Relaxed structures from a DFT study of a free-standing (-101) film of 3 cation layers cut from monoclinic (P21/c) ZrO2; bare

They can include metastable forms, forms that only their symmetry keeps from distorting, and reference structures, such as a clean host or a free molecule. Many lattices were held, and may come from another functional. Learned potentials proposed many of the starting structures, and made any amorphous part.

A film (12 O and 6 Zr atoms), relaxed in r2SCAN+rVV10:
18
Lattice="5.2336 0 0 0 6.7597 0 0 0 19.4" pbc="T T F"
O 2.641 4.647 7.014
O 1.319 0.926 7.486
O 3.835 1.268 7.788
Zr 2.424 2.86 7.967
Zr 2.634 6.311 8.062
O 0.488 3.246 8.561
Zr 0.103 1.15 9.219
O 3.159 3.882 9.528
O 1.235 5.983 9.617
O 3.994 6.283 9.782
O 2.07 1.623 9.872
Zr 5.126 4.358 10.181
O 4.742 2.26 10.839
Zr 2.595 5.957 11.337
Zr 2.805 2.647 11.433
O 1.394 4.239 11.612
O 3.909 4.582 11.913
O 2.588 0.86 12.386

A film (12 O and 6 Zr atoms), relaxed in r2SCAN+rVV10:
18
Lattice="5.2336 0 0 0 6.7597 0 0 0 19.3" pbc="T T F"
O 2.05 4.422 6.988
O 4.041 1.042 7.596
O 1.566 1.042 7.717
Zr 2.787 2.802 7.932
Zr 2.786 6.041 7.932
O 4.173 4.421 8.217
Zr 0.179 1.041 9.199
O 1.323 2.98 9.441
O 1.323 5.864 9.442
O 3.891 2.483 9.86
O 3.891 6.359 9.858
Zr 5.035 4.421 10.101
O 1.041 1.042 11.084
Zr 2.427 2.662 11.368
Zr 2.428 6.184 11.368
O 3.649 4.422 11.584
O 1.174 4.422 11.704
O 3.164 1.042 12.312
